Relaxed surfaces of Cs3Ga13As10 (R-3)

Miller indices refer to the conventional cell with roughly a = 15.3 Å, c = 18.7 Å. A slab's termination, or an adsorbate's site, needn't be the most stable one. Unless it was free, the lattice is the bulk crystal's, which may come from another functional.

A (11-20) slab (40 As, 12 Cs and 52 Ga atoms), relaxed in r2SCAN:
104
Lattice="10.8512 0 0 0.1028 15.3818 0 0 0 31.701" pbc="T T F"
Cs 8.041 3.544 8.038
As 8.118 11.478 8.304
As 5.448 6.068 8.838
Cs 5.354 13.773 8.801
As 1.969 0.022 9.096
As 8.642 0.023 9.091
Ga 10.742 1.182 9.459
As 4.231 10.081 9.555
Ga 6.728 10.067 9.628
Ga 7.108 7.599 9.677
Ga 3.831 7.691 9.656
Cs 0.201 9.654 9.663
Ga 9.33 13.053 9.712
As 10.791 5.759 9.981
Ga 0.935 13.492 10.006
As 5.388 1.927 10.056
Ga 10.829 3.325 10.724
Ga 5.436 4.344 10.676
Ga 3.298 0.899 11.034
Ga 2.065 6.633 11.034
Ga 7.433 0.897 11.093
As 8.868 6.685 11.226
Ga 3.512 10.487 11.899
As 2.067 12.519 12.004
As 1.973 2.773 12.077
As 8.823 2.799 12.105
Ga 3.369 4.764 12.053
Ga 7.434 4.792 12.073
Ga 7.599 10.562 12.053
As 8.942 12.591 12.145
Ga 8.862 8.611 12.847
As 2.14 8.579 12.857
Ga 3.395 14.468 12.859
Ga 7.628 14.52 12.931
Ga 5.479 10.984 13.31
Ga 0.121 12.16 13.471
Cs 5.393 1.901 13.87
Cs 0.058 5.702 13.925
As 0.119 9.598 13.879
As 5.502 13.471 13.978
Ga 4.213 5.34 14.296
Ga 1.27 2.274 14.371
Ga 9.565 2.311 14.388
As 6.783 5.357 14.414
Ga 3.525 7.683 14.794
Ga 7.54 7.733 14.798
As 2.118 15.339 14.851
As 8.923 15.366 14.916
As 5.518 9.174 15.24
Ga 10.929 13.955 15.279
As 2.777 3.821 15.829
Cs 2.793 11.487 15.819
As 8.125 3.87 15.872
Cs 8.212 11.585 15.882
Ga 0.076 9.118 16.422
As 5.487 13.899 16.461
As 2.083 7.707 16.785
As 8.888 7.734 16.85
Ga 7.377 0.008 16.907
Ga 3.466 15.34 16.903
As 4.119 2.334 17.287
Ga 1.338 5.38 17.313
Ga 9.633 5.417 17.33
Ga 6.689 2.351 17.405
As 5.504 9.602 17.723
Cs 10.845 1.989 17.776
Cs 5.51 5.79 17.831
As 10.886 13.474 17.822
Ga 10.884 10.913 18.23
Ga 5.526 12.088 18.391
Ga 3.377 8.553 18.77
Ga 7.611 8.605 18.842
As 8.865 14.493 18.844
Ga 2.143 14.462 18.854
Ga 3.469 2.899 19.628
Ga 7.533 2.927 19.648
As 2.08 4.892 19.596
As 8.93 4.918 19.624
As 2.063 10.482 19.556
Ga 3.406 12.511 19.648
As 8.938 10.554 19.697
Ga 7.493 12.586 19.802
As 2.034 1.006 20.475
Ga 3.469 6.794 20.608
Ga 8.838 1.058 20.667
Ga 7.604 6.792 20.667
Ga 5.467 3.347 21.025
Ga 0.074 4.365 20.977
As 5.515 5.764 21.645
As 0.111 1.932 21.72
Ga 10.07 9.58 21.695
Ga 7.072 0 22.045
Ga 3.794 0.092 22.024
Ga 1.675 10.02 21.989
Cs 10.804 13.418 22.038
Ga 4.277 13.006 22.073
As 6.775 12.991 22.146
Ga 0.161 6.509 22.242
As 2.261 7.668 22.61
As 8.934 7.669 22.605
As 5.455 1.623 22.863
Cs 5.651 9.299 22.9
As 2.888 11.594 23.396
Cs 2.862 4.147 23.663

A (01-12) slab (40 As, 12 Cs and 52 Ga atoms), relaxed in r2SCAN:
104
Lattice="10.8512 0 0 0 15.3095 0 0 0 31.796" pbc="T T F"
As 7.935 3.945 8.088
Cs 5.282 6.422 8.189
Cs 2.666 11.413 8.324
As 8.644 7.726 9.066
As 1.971 7.768 9.102
Ga 5.737 13.888 9.141
As 3.997 2.669 9.433
Ga 10.694 8.921 9.44
Ga 6.455 2.903 9.549
Ga 9.223 5.368 9.602
Cs 0.022 2.013 9.683
Ga 0.823 5.795 9.923
Ga 4.078 0.318 10.096
As 5.36 9.597 10.083
As 0.001 13.527 10.057
Ga 6.786 0.531 10.507
Ga 10.734 11.061 10.741
As 5.392 11.949 10.782
Ga 7.452 8.526 11.072
Ga 3.251 8.582 11.109
Ga 8.743 14.307 11.202
As 2.101 14.393 11.213
Ga 3.341 2.858 11.858
As 8.751 4.768 12.023
As 1.893 4.876 12.012
Ga 7.309 2.79 12.084
As 8.747 10.44 12.1
As 1.92 10.511 12.076
Ga 3.4 12.446 12.185
Ga 7.4 12.451 12.167
Ga 7.46 6.717 12.853
Ga 3.232 6.758 12.876
Ga 2.16 0.949 12.977
As 8.73 0.917 12.999
As 5.301 3.273 13.459
Ga 10.765 4.423 13.453
Cs 5.373 9.571 13.889
As 10.815 1.913 13.961
As 5.343 5.702 13.953
Cs 10.828 13.415 14.024
Ga 1.189 9.966 14.387
Ga 9.5 9.956 14.375
As 6.666 12.994 14.486
Ga 4.06 13.084 14.466
As 8.772 7.623 14.819
Ga 7.346 0.078 14.945
As 1.924 7.653 14.862
Ga 3.318 0.044 14.969
Ga 10.772 6.235 15.248
Ga 5.294 1.426 15.297
Cs 2.625 3.829 15.912
Cs 8.072 3.825 15.884
As 2.651 11.473 15.899
As 8.046 11.491 15.897
Ga 10.776 1.42 16.548
Ga 5.403 6.229 16.499
Ga 7.379 7.611 16.827
As 8.773 0.002 16.934
Ga 3.351 7.577 16.851
As 1.925 0.032 16.977
Ga 6.637 9.88 17.33
As 4.031 9.97 17.31
Ga 1.197 13.009 17.421
Ga 9.508 12.998 17.409
As 5.354 1.953 17.843
As 10.733 5.741 17.835
Cs 10.72 9.55 17.772
Cs 5.324 13.394 17.907
Ga 10.784 3.231 18.343
As 5.396 4.382 18.337
As 1.967 6.738 18.797
Ga 8.537 6.705 18.819
Ga 3.237 0.938 18.943
Ga 7.465 0.897 18.92
Ga 3.297 10.513 19.629
Ga 7.297 10.518 19.611
Ga 3.388 4.864 19.712
As 1.95 12.525 19.696
As 8.777 12.453 19.72
As 8.804 2.779 19.784
As 1.946 2.887 19.773
Ga 7.356 4.797 19.938
As 8.596 8.571 20.583
Ga 1.954 8.657 20.594
Ga 3.245 14.438 20.724
Ga 7.446 14.383 20.687
As 5.305 11.015 21.014
Ga 10.815 11.903 21.055
Ga 3.911 7.124 21.289
Ga 6.619 7.337 21.7
As 10.696 9.437 21.739
As 5.337 13.367 21.713
Ga 9.874 1.86 21.873
Cs 10.675 5.642 22.113
Ga 1.474 2.287 22.194
Ga 4.242 4.752 22.247
As 6.7 4.986 22.363
Ga 0.003 14.044 22.356
Ga 4.96 9.076 22.655
As 2.053 15.239 22.73
As 8.726 15.196 22.694
Cs 8.031 11.551 23.472
Cs 5.415 1.233 23.607
As 2.762 3.71 23.708

A (3-2-12) slab (60 As, 18 Cs and 78 Ga atoms), relaxed in r2SCAN with the first 64 atoms held:
156
Lattice="15.3822 0 0 -0.0725 18.765 0 0 0 30.1058" pbc="T T F"
Ga 13.132 3.581 12.531
Ga 2.412 13.013 12.616
As 0.087 2.741 12.821
As 3.917 10.91 12.825
Cs 11.633 10.917 12.826
Ga 0.112 12.143 12.774
Ga 0.033 0.288 12.905
Cs 3.894 1.514 12.854
As 11.61 1.521 12.854
As 0.058 9.69 12.858
Ga 2.395 8.85 13.148
Ga 13.043 18.183 13.063
Ga 12.244 7.353 13.682
Ga 3.275 16.668 13.701
Cs 5.832 7.767 13.903
Cs 9.641 17.204 13.941
Ga 7.812 2.016 13.977
As 9.682 7.755 13.951
As 7.765 11.32 13.984
As 5.806 17.172 13.965
Ga 6.789 4.254 14.108
Ga 8.647 13.637 14.062
As 2.864 5.082 14.439
Ga 12.587 14.381 14.404
As 12.625 5.037 14.475
Ga 2.978 14.404 14.525
Ga 14.021 8.84 14.707
As 10.168 1.95 14.839
As 1.452 18.258 14.761
Ga 5.46 11.293 14.891
Ga 0.968 3.582 14.979
As 14.521 12.895 14.998
As 8.697 5.782 15.107
Ga 6.868 15.094 15.127
Ga 2.376 7.384 15.215
As 6.384 0.418 15.344
As 13.05 16.727 15.266
Ga 9.197 9.836 15.399
Ga 4.858 4.273 15.581
As 10.594 13.64 15.631
Ga 10.632 4.296 15.701
As 4.972 13.594 15.667
Ga 14.571 5.04 16.044
Ga 1.048 14.423 15.997
As 2.03 1.505 16.141
As 0.071 7.357 16.121
Ga 0.025 16.66 16.129
Cs 13.577 1.473 16.164
Cs 2.004 10.909 16.203
As 13.536 10.921 16.155
Ga 4.561 2.008 16.405
Ga 10.974 11.324 16.423
Ga 10.176 0.494 17.043
Ga 5.441 9.826 16.958
As 7.778 8.986 17.248
Ga 7.803 18.388 17.2
Ga 7.724 6.533 17.332
As 3.919 7.766 17.281
Cs 11.585 7.759 17.28
As 7.749 15.935 17.284
Cs 3.942 17.162 17.252
As 11.608 17.155 17.252
Ga 5.424 5.663 17.489
Ga 10.086 15.096 17.575
As 7.611 3.159 8.207
Cs 3.82 4.645 8.275
As 11.647 4.464 8.437
Ga 8.06 5.491 8.429
Ga 10.315 6.446 8.382
Cs 13.705 1.467 8.987
Ga 9.902 2.893 9.081
As 0.086 4.948 9.369
Cs 1.856 11.014 9.386
As 2.016 1.526 9.49
As 13.453 11.055 9.47
Ga 4.432 1.017 9.698
Ga 11.011 10.618 9.676
As 10.431 17.656 9.71
As 4.94 17.466 9.848
Ga 10.676 8.212 9.921
Ga 0.495 7.209 10.016
Ga 6.346 2.582 10.233
As 9.079 12.087 10.194
Ga 13.177 4.968 10.408
As 2.586 14.339 10.427
Ga 14.535 16.935 10.386
As 6.83 6.553 10.456
Ga 4.983 8.185 10.532
Ga 0.263 14.726 10.634
Ga 14.313 9.025 10.73
Ga 10.034 1.04 10.804
Ga 8.769 16.304 10.821
As 1.159 18.323 10.762
Ga 1.484 3.582 10.94
As 5.363 10.53 10.853
As 13.929 12.938 11.008
Ga 12.229 16.826 11.091
As 12.588 7.328 11.212
As 2.818 7.359 11.159
Ga 3.047 16.715 11.241
Ga 8.755 8.195 11.489
Cs 5.902 13.994 11.473
Ga 6.688 17.615 11.57
As 7.737 1.114 11.705
As 5.826 4.659 11.697
Ga 7.773 10.469 11.663
As 9.682 13.989 11.689
Ga 12.16 14.538 11.942
Cs 9.772 4.666 11.975
Ga 3.258 5.045 11.985
Ga 4.579 13.631 18.121
Cs 13.446 14.011 18.131
Ga 11.058 4.139 18.163
As 13.536 4.688 18.416
Ga 0.063 8.207 18.443
As 2.011 14.018 18.409
As 0.099 17.563 18.401
Ga 1.148 1.062 18.536
Cs 1.935 4.683 18.633
Ga 14.463 10.481 18.617
Ga 4.789 1.962 18.865
As 5.018 11.318 18.947
As 10.631 11.349 18.894
Ga 10.989 1.85 19.015
As 9.289 5.739 19.098
Ga 6.352 15.095 19.166
As 6.677 0.354 19.344
Ga 14.449 2.373 19.285
As 2.473 8.147 19.252
Ga 13.184 17.637 19.302
Ga 8.905 9.652 19.376
Ga 7.573 3.951 19.471
Ga 2.853 10.492 19.574
As 1.006 12.123 19.65
Ga 8.683 1.742 19.72
As 5.251 4.337 19.679
Ga 10.041 13.709 19.698
As 14.14 6.59 19.912
Ga 1.49 16.095 19.873
Ga 7.342 11.468 20.09
Ga 12.542 10.464 20.185
As 2.897 1.211 20.258
As 12.788 1.02 20.395
Ga 12.207 8.058 20.429
Ga 3.404 17.66 20.408
As 9.765 7.621 20.636
As 5.82 17.15 20.616
Cs 5.98 7.663 20.719
As 7.75 13.728 20.736
Ga 13.316 15.784 21.024
Cs 9.513 17.21 21.119
Ga 12.903 12.231 21.724
Ga 15.159 13.186 21.677
As 11.571 14.213 21.669
Cs 4.016 14.031 21.831
As 0.225 15.518 21.899

A (10-10) slab (60 As, 18 Cs and 78 Ga atoms), relaxed in r2SCAN with the first 52 atoms held:
156
Lattice="15.3095 0 0 0 18.8836 0 0 0 29.1401" pbc="T T F"
As 10.936 1.972 12.609
Ga 4.434 11.419 12.648
Cs 1.947 1.598 12.944
As 13.375 1.58 12.931
As 1.898 11.009 12.909
Cs 13.429 10.991 12.906
Ga 0.893 5.125 13.036
As 15.293 7.453 12.964
As 14.352 14.561 13.003
Ga 15.221 16.916 12.992
Ga 10.512 4.327 13.368
As 10.5 13.747 13.444
Ga 4.886 4.327 13.52
As 4.826 13.747 13.472
Ga 9.026 0.449 13.613
Ga 6.24 9.979 13.689
As 2.324 16.912 13.792
Ga 6.788 5.846 13.904
Ga 12.982 7.464 13.864
Ga 8.566 15.2 13.98
Ga 14.398 3.684 14.08
Ga 9.983 11.419 14.195
Ga 0.867 13.038 14.156
As 5.33 1.972 14.267
Ga 1.415 8.905 14.37
Ga 13.938 18.435 14.447
Ga 2.769 14.557 14.539
As 2.829 5.136 14.587
As 12.464 5.136 14.616
Ga 12.453 14.557 14.692
Ga 6.762 13.759 15.024
Ga 7.743 1.968 15.068
As 8.612 4.323 15.057
As 7.671 11.431 15.096
Cs 5.708 17.286 15.116
As 9.59 17.304 15.129
As 5.756 7.874 15.15
Cs 9.535 7.893 15.154
Ga 3.221 7.464 15.411
As 12.028 16.912 15.45
Ga 12.983 8.905 15.949
Ga 2.238 18.435 15.949
Ga 0 0.447 16.24
As 3.833 1.58 16.219
Cs 11.482 1.598 16.201
As 0 2.884 16.24
As 0 9.706 16.24
Ga 0 12.142 16.24
Cs 3.828 10.991 16.278
As 11.476 11.009 16.261
Ga 2.326 3.684 16.53
Ga 13.072 13.038 16.531
Cs 5.966 17.371 7.927
As 3.289 8.125 8.243
Cs 9.484 7.764 8.298
As 7.702 13.755 8.33
As 5.707 7.765 8.429
As 9.509 17.325 8.419
As 6.84 1.885 8.505
Ga 11.791 17.894 8.649
As 2.934 1.216 8.814
As 12.549 1.278 8.834
Ga 14.742 12.425 8.924
Ga 7.705 4.027 9.097
Ga 8.234 11.516 9.072
As 10.103 4.388 9.33
Ga 12.759 10.781 9.361
Ga 2.893 10.15 9.466
Ga 13.564 16.268 9.492
Ga 1.648 6.913 9.623
Ga 8.604 0.501 9.671
Ga 6.575 9.753 9.696
Ga 5.773 13.716 9.726
Ga 1.054 2.37 9.783
Ga 9.138 15.247 9.781
As 12.867 8.346 9.858
Ga 6.245 5.837 9.953
Ga 4.956 1.963 10.133
Ga 10.504 2.032 10.055
Ga 2.34 18.167 10.082
As 4.807 11.419 10.191
As 10.482 11.404 10.158
Cs 13.384 4.728 10.433
Ga 14.252 1.074 10.548
As 0.013 17.653 10.638
As 1.996 4.668 10.688
Ga 15.176 8.301 10.663
As 0.851 10.649 10.653
As 13.398 14.116 10.728
Cs 1.975 14.26 10.722
Ga 10.818 13.754 10.934
As 4.443 4.298 10.992
Ga 9.874 5.715 11.432
Ga 5.414 15.29 11.629
Ga 7.686 6.697 11.814
As 11.446 7.842 11.814
As 7.735 16.014 11.791
Ga 7.7 18.455 11.768
As 7.649 9.14 11.853
As 3.871 17.341 11.886
Cs 4.077 7.751 11.979
Cs 11.309 17.261 11.985
Ga 5.465 0.5 12.067
Ga 9.985 9.953 12.113
As 3.271 14.584 17.045
Cs 5.675 4.682 17.081
Ga 12.128 5.098 17.104
Cs 9.647 14.192 17.121
As 9.562 4.692 17.341
As 7.671 1.14 17.384
Ga 7.557 10.649 17.439
As 5.703 14.168 17.374
As 6.694 8.254 17.472
Ga 8.538 17.684 17.48
As 2.907 7.414 17.853
As 12.521 7.452 17.945
Ga 12.538 16.937 17.923
Ga 2.835 16.973 17.854
Ga 1.466 12.959 18.05
Ga 13.908 3.628 18.174
As 9.987 10.626 18.233
Ga 5.345 1.02 18.264
Ga 1.153 9.052 18.344
Ga 14.447 18.4 18.345
Ga 8.432 6.61 18.629
As 12.968 14.549 18.569
Ga 6.674 16.332 18.576
Ga 2.296 5.052 18.65
Ga 10.336 8.199 18.705
Ga 6.053 12.053 18.821
Ga 9.041 2.6 18.856
Ga 14.862 7.255 18.991
Ga 0.15 14.813 19.04
As 10.48 17.685 19.036
Ga 4.748 8.418 19.145
As 4.754 17.731 19.251
Ga 11.096 1.211 19.468
As 0.898 17.002 19.514
As 13.443 1.55 19.602
Cs 13.638 10.986 19.625
As 1.96 11.057 19.621
As 0.016 5.027 19.695
Ga 5.557 2.892 20.008
Cs 1.788 1.555 20.109
As 4.348 10.69 20.051
Ga 9.886 12.329 20.178
Ga 7.539 13.203 20.343
Ga 9.909 15.749 20.409
As 3.884 4.593 20.54
Ga 7.38 5.48 20.595
As 11.654 14.03 20.593
Ga 5.234 6.568 20.7
As 7.828 3.155 20.933
Cs 11.745 4.708 20.929
Cs 3.696 14.59 20.853
As 7.577 15.542 20.854

A (02-21) slab (40 As, 12 Cs and 52 Ga atoms), relaxed in r2SCAN with the first 42 atoms held:
104
Lattice="15.3095 0 0 -7.6547 13.3423 0 0 0 28.7886" pbc="T T F"
Ga 9.07 2.631 12.144
Ga 5.327 4.158 12.144
Ga 8.548 6.64 12.137
Ga -0.867 5.672 12.717
Ga 2.857 7.283 12.715
As 3.281 9.757 12.779
Ga -2.238 11.359 12.814
Ga 0 12.301 12.836
Ga -2.769 7.233 12.859
As 3.822 0.02 13.231
As -1.898 3.346 13.222
Cs 1.881 3.327 13.219
Cs -5.708 9.998 13.219
As 5.72 10.02 13.212
Cs 11.482 0.031 13.253
As 7.655 1.257 13.643
Ga 5.328 2.108 13.634
Ga 10.876 3.646 13.604
As 4.81 6.106 13.624
As 10.483 6.115 13.597
Ga 6.743 7.654 13.599
Ga 1.371 10.861 14.231
As 0.957 6.727 14.31
As -2.324 9.208 14.344
Ga 15.221 0.005 14.445
Ga 0.088 8.946 15.1
As -0.957 2.223 15.236
As -5.33 13.085 15.202
Ga 6.284 11.432 15.315
Ga 8.566 1.297 15.946
As 4.826 2.835 15.948
As 10.5 2.845 15.921
Ga 4.434 5.305 15.942
Ga 9.981 6.842 15.912
As 7.655 7.694 15.903
Cs -1.881 5.624 16.326
As 1.898 5.605 16.324
As -3.822 8.931 16.315
Cs 3.827 8.919 16.292
Cs -1.947 12.295 16.327
As 1.935 12.273 16.333
Ga 2.769 1.718 16.687
Ga 8.391 3.457 8.866
As 2.571 8.505 8.918
As -0.859 11.228 8.968
Ga 0.313 9.185 9.101
Cs 5.958 7.407 9.33
As -0.064 3.18 9.436
As 4.853 11.744 9.48
As -4.829 11.807 9.483
Cs 5.637 1.178 9.598
Ga -1.24 7.299 9.706
Cs 11.593 4.579 9.78
As 9.531 1.222 10.047
As 3.878 4.449 10.043
Ga 11.942 0.685 10.066
Ga 2.235 2.644 10.061
As 9.564 7.873 10.099
Ga 8.762 10.242 10.084
Ga 2.364 6.483 10.398
Ga 2.932 10.519 10.391
Ga -2.837 10.701 10.447
Ga 0.16 5.332 10.469
Ga 0.94 12.13 10.482
As -3.373 8.239 10.609
Ga 2.311 0.257 11.103
Ga 13.949 1.907 11.106
Ga 6.623 11.241 11.083
As 7.669 4.459 11.212
As -0.009 0.019 11.988
Ga 0.892 3.271 16.744
Ga 7.692 9.99 16.741
Ga 12.463 1.686 16.766
Ga -5.338 10.957 16.77
As 4.348 12.563 16.795
Ga 6.806 2.386 17.421
Ga 6.252 6.31 17.435
Ga 9.909 4.814 17.469
As -0.016 8.879 17.573
Ga 0.931 11.056 18.435
As 7.626 4.508 18.462
Ga 1.328 6.957 18.495
Ga -2.343 8.704 18.463
Ga -0.156 3.205 18.933
As 3.358 0.956 19.03
Ga -4.729 11.904 18.987
Ga 12.547 2.494 19.137
Ga 6.398 10.441 19.097
As 5.738 8.028 19.341
Ga 4.48 11.937 19.291
As 5.764 1.081 19.371
Ga -1.174 12.056 19.439
Ga -2.21 6.296 19.501
Ga 3.294 8.383 19.462
As 11.325 4.606 19.575
Ga 14.793 0.724 19.902
Cs 4.06 4.433 19.911
Cs 9.36 7.832 19.936
As 8.264 11.785 19.911
As 0.022 5.453 19.998
As -2.951 10.534 20.036
As 2.602 10.608 20.118
Cs 9.094 1.752 20.596
As 12.512 0.584 20.718

A (02-21) slab (40 As, 12 Cs and 52 Ga atoms), relaxed in r2SCAN with the first 42 atoms held:
104
Lattice="15.3095 0 0 -7.6547 13.3423 0 0 0 28.7886" pbc="T T F"
Ga 9.07 2.631 12.144
Ga 5.327 4.158 12.144
Ga 8.548 6.64 12.137
Ga -0.867 5.672 12.717
Ga 2.857 7.283 12.715
As 3.281 9.757 12.779
Ga -2.238 11.359 12.814
Ga 0 12.301 12.836
Ga -2.769 7.233 12.859
As 3.822 0.02 13.231
As -1.898 3.346 13.222
Cs 1.881 3.327 13.219
Cs -5.708 9.998 13.219
As 5.72 10.02 13.212
Cs 11.482 0.031 13.253
As 7.655 1.257 13.643
Ga 5.328 2.108 13.634
Ga 10.876 3.646 13.604
As 4.81 6.106 13.624
As 10.483 6.115 13.597
Ga 6.743 7.654 13.599
Ga 1.371 10.861 14.231
As 0.957 6.727 14.31
As -2.324 9.208 14.344
Ga 15.221 0.005 14.445
Ga 0.088 8.946 15.1
As -0.957 2.223 15.236
As -5.33 13.085 15.202
Ga 6.284 11.432 15.315
Ga 8.566 1.297 15.946
As 4.826 2.835 15.948
As 10.5 2.845 15.921
Ga 4.434 5.305 15.942
Ga 9.981 6.842 15.912
As 7.655 7.694 15.903
Cs -1.881 5.624 16.326
As 1.898 5.605 16.324
As -3.822 8.931 16.315
Cs 3.827 8.919 16.292
Cs -1.947 12.295 16.327
As 1.935 12.273 16.333
Ga 2.769 1.718 16.687
Ga 8.383 3.449 8.866
As 2.536 8.502 8.928
As -0.866 11.231 8.965
Ga 0.276 9.169 9.178
Cs 5.934 7.42 9.35
As -0.066 3.158 9.423
As 4.846 11.739 9.482
As -4.838 11.803 9.487
Cs 5.637 1.173 9.621
Cs 11.588 4.578 9.737
Ga -1.255 7.269 9.761
As 3.865 4.443 10.05
Ga 11.94 0.681 10.068
As 9.529 1.222 10.053
Ga 2.229 2.63 10.061
As 9.557 7.866 10.101
Ga 8.755 10.235 10.087
Ga 2.351 6.477 10.409
Ga 2.918 10.521 10.393
Ga -2.841 10.706 10.443
Ga 0.147 5.312 10.454
Ga 0.925 12.129 10.484
As -3.383 8.25 10.613
Ga 2.309 0.252 11.106
Ga 13.947 1.902 11.105
Ga 6.62 11.239 11.084
As 7.667 4.459 11.213
As 15.299 0.016 11.99
Ga 0.889 3.273 16.746
Ga 12.463 1.684 16.763
Ga 7.689 9.987 16.751
Ga -5.342 10.956 16.762
As 4.347 12.561 16.799
Ga 6.808 2.389 17.42
Ga 6.25 6.31 17.436
Ga 9.908 4.812 17.47
As -0.02 8.879 17.574
Ga 0.935 11.05 18.436
As 7.627 4.509 18.464
Ga 1.324 6.956 18.493
Ga -2.346 8.701 18.463
Ga -0.157 3.207 18.938
As 3.362 0.952 19.028
Ga -4.735 11.904 18.986
Ga 12.545 2.49 19.134
Ga 6.39 10.425 19.071
As 5.727 8.018 19.348
Ga 4.481 11.938 19.295
As 5.766 1.077 19.366
Ga -1.176 12.051 19.442
Ga -2.21 6.296 19.501
Ga 3.286 8.377 19.465
As 11.329 4.603 19.575
Ga 14.794 0.737 19.908
Cs 4.057 4.434 19.903
Cs 9.357 7.831 19.93
As 8.247 11.794 19.885
As 0.021 5.456 20.002
As -2.957 10.533 20.034
As 2.603 10.606 20.122
Cs 9.094 1.755 20.598
As 12.509 0.584 20.719

A (21-31) slab (60 As, 18 Cs and 78 Ga atoms), relaxed in r2SCAN with the first 58 atoms held:
156
Lattice="10.8512 0 0 0.1542 24.3094 0 0 0 30.5102" pbc="T T F"
Ga 1.38 16.045 12.62
Ga 9.698 16.079 12.633
Ga 7.511 0.369 13.034
Ga 3.464 0.262 13.091
Ga 8.842 22.565 13.246
As 5.482 7.322 13.302
Cs 10.963 19.474 13.288
As 2.261 22.471 13.31
As 5.489 11.879 13.395
Ga 4.251 18.948 13.49
As 2.048 2.196 13.622
As 6.891 18.911 13.569
As 8.924 2.252 13.658
Ga 3.325 6.005 13.943
Ga 7.614 6.03 13.971
Ga 10.894 8.382 14.201
Ga 3.459 13.085 14.335
Ga 7.473 13.148 14.263
Ga 5.531 0.231 14.432
As 0.074 10.966 14.549
As 2.855 17.026 14.533
As 8.253 17.062 14.533
As 0.183 23.122 14.517
Ga 5.423 9.547 14.634
Ga 7.649 21.003 14.731
Ga 3.635 20.94 14.803
Ga 0.06 1.396 14.865
Ga 3.34 3.749 15.096
Ga 7.629 3.773 15.123
As 2.03 7.526 15.408
As 8.906 7.583 15.444
As 4.217 15.177 15.498
Ga 6.857 15.14 15.576
As 5.619 22.209 15.672
As 5.472 2.457 15.765
Ga 2.266 11.523 15.821
As 8.847 11.617 15.757
Cs 0.146 14.614 15.778
Ga 3.443 9.41 16.033
Ga 7.49 9.517 15.976
Ga 1.41 18.009 16.434
Ga 9.728 18.043 16.446
As 2.148 20.386 16.677
As 8.988 20.394 16.697
Ga 0.158 21.863 16.771
Cs 5.597 18.285 16.926
Cs 2.91 24.304 16.942
Cs 8.147 0.074 16.969
Cs 5.46 6.093 16.984
Ga 0.048 2.515 17.139
As 2.069 3.984 17.213
As 8.908 3.992 17.233
Ga 1.329 6.335 17.464
Ga 9.646 6.368 17.477
Ga 3.567 14.861 17.935
Ga 7.614 14.968 17.877
Cs 10.911 9.764 18.132
Ga 8.791 12.855 18.09
Cs 10.819 4.747 8.205
As 2.009 7.93 8.43
As 5.516 17.086 8.384
Ga 7.8 10.254 8.505
As 5.528 21.447 8.541
As 2.013 12.009 8.607
As 9.068 12.225 8.605
As 6.699 4.217 8.708
Ga 8.74 8.023 8.659
Ga 3.28 10.01 8.691
Ga 4.302 4.268 9.239
Ga 3.789 15.687 9.318
Ga 7.212 15.712 9.369
As 8.165 2.462 9.616
Ga 5.583 9.968 9.559
As 10.882 20.813 9.634
As 2.801 2.386 9.653
Ga 5.515 19.246 9.739
Ga 7.194 22.666 9.729
As 0.077 8.6 9.815
Ga 3.837 22.62 9.79
Ga 7.462 6.252 9.878
Ga 3.4 6.498 9.904
Ga 10.939 18.373 9.896
Ga 0.097 11.215 9.952
Ga 3.338 13.334 10.185
Ga 7.678 13.39 10.233
As 2.126 17.203 10.519
Cs 10.841 0.069 10.561
Ga 6.806 0.653 10.644
As 8.91 17.214 10.563
As 4.23 0.615 10.686
As 5.512 7.63 10.793
As 5.514 12.143 10.921
Ga 2.156 21.222 10.959
As 8.891 21.267 11.023
Ga 7.527 19.16 11.143
Ga 3.482 19.145 11.165
Ga 1.337 3.388 11.543
Ga 9.585 3.417 11.547
As 2.042 5.79 11.833
As 8.879 5.787 11.846
Ga 0.053 7.258 11.956
Cs 2.758 9.724 12.19
Cs 8.229 9.825 12.237
Cs 5.596 3.58 12.252
Ga 0.085 12.259 12.271
Cs 5.509 15.726 12.315
As 2.13 13.702 12.356
As 8.936 13.717 12.376
As 2.241 12.753 18.135
As 5.563 21.94 18.169
As 5.482 2.214 18.253
Ga 4.23 9.307 18.377
As 6.837 9.257 18.431
As 2.164 16.795 18.444
As 9.001 16.86 18.486
Ga 3.468 20.567 18.805
Ga 7.668 20.596 18.828
Ga 0.165 22.947 19.051
Ga 7.587 3.285 19.18
Ga 3.478 3.453 19.224
As 0.103 1.174 19.31
As 0.165 13.395 19.314
Ga 5.608 14.801 19.286
As 2.88 7.361 19.368
As 8.185 7.386 19.409
Ga 0.159 15.984 19.607
Ga 5.294 24.179 19.62
Ga 3.697 11.34 19.712
Ga 7.557 11.369 19.651
Ga 6.66 5.463 20.029
Ga 3.56 18.269 19.96
Ga 7.591 18.301 19.994
As 2.256 22.215 20.221
As 8.942 22.207 20.253
Ga 7.643 24.287 20.447
Ga 2.493 1.482 20.48
As 4.202 5.541 20.492
As 5.606 12.62 20.631
As 9.007 1.877 20.678
As 5.576 16.975 20.659
Cs 0.291 4.827 20.851
Ga 1.218 8.584 21.063
Ga 0.141 11.636 21.146
As 8.908 10.652 21.643
Ga 0.137 17.534 21.579
Ga 3.701 23.865 21.618
Ga 9.5 8.15 21.745
As 2.279 10.741 21.71
Ga 1.374 20.586 21.716
Cs 2.967 14.651 21.917
Cs 8.177 14.69 21.938
Ga 9.828 20.59 21.855
Cs 5.607 9.013 22.027
As 2.322 18.456 22.178
As 8.813 18.469 22.223
Cs 5.545 20.522 22.236
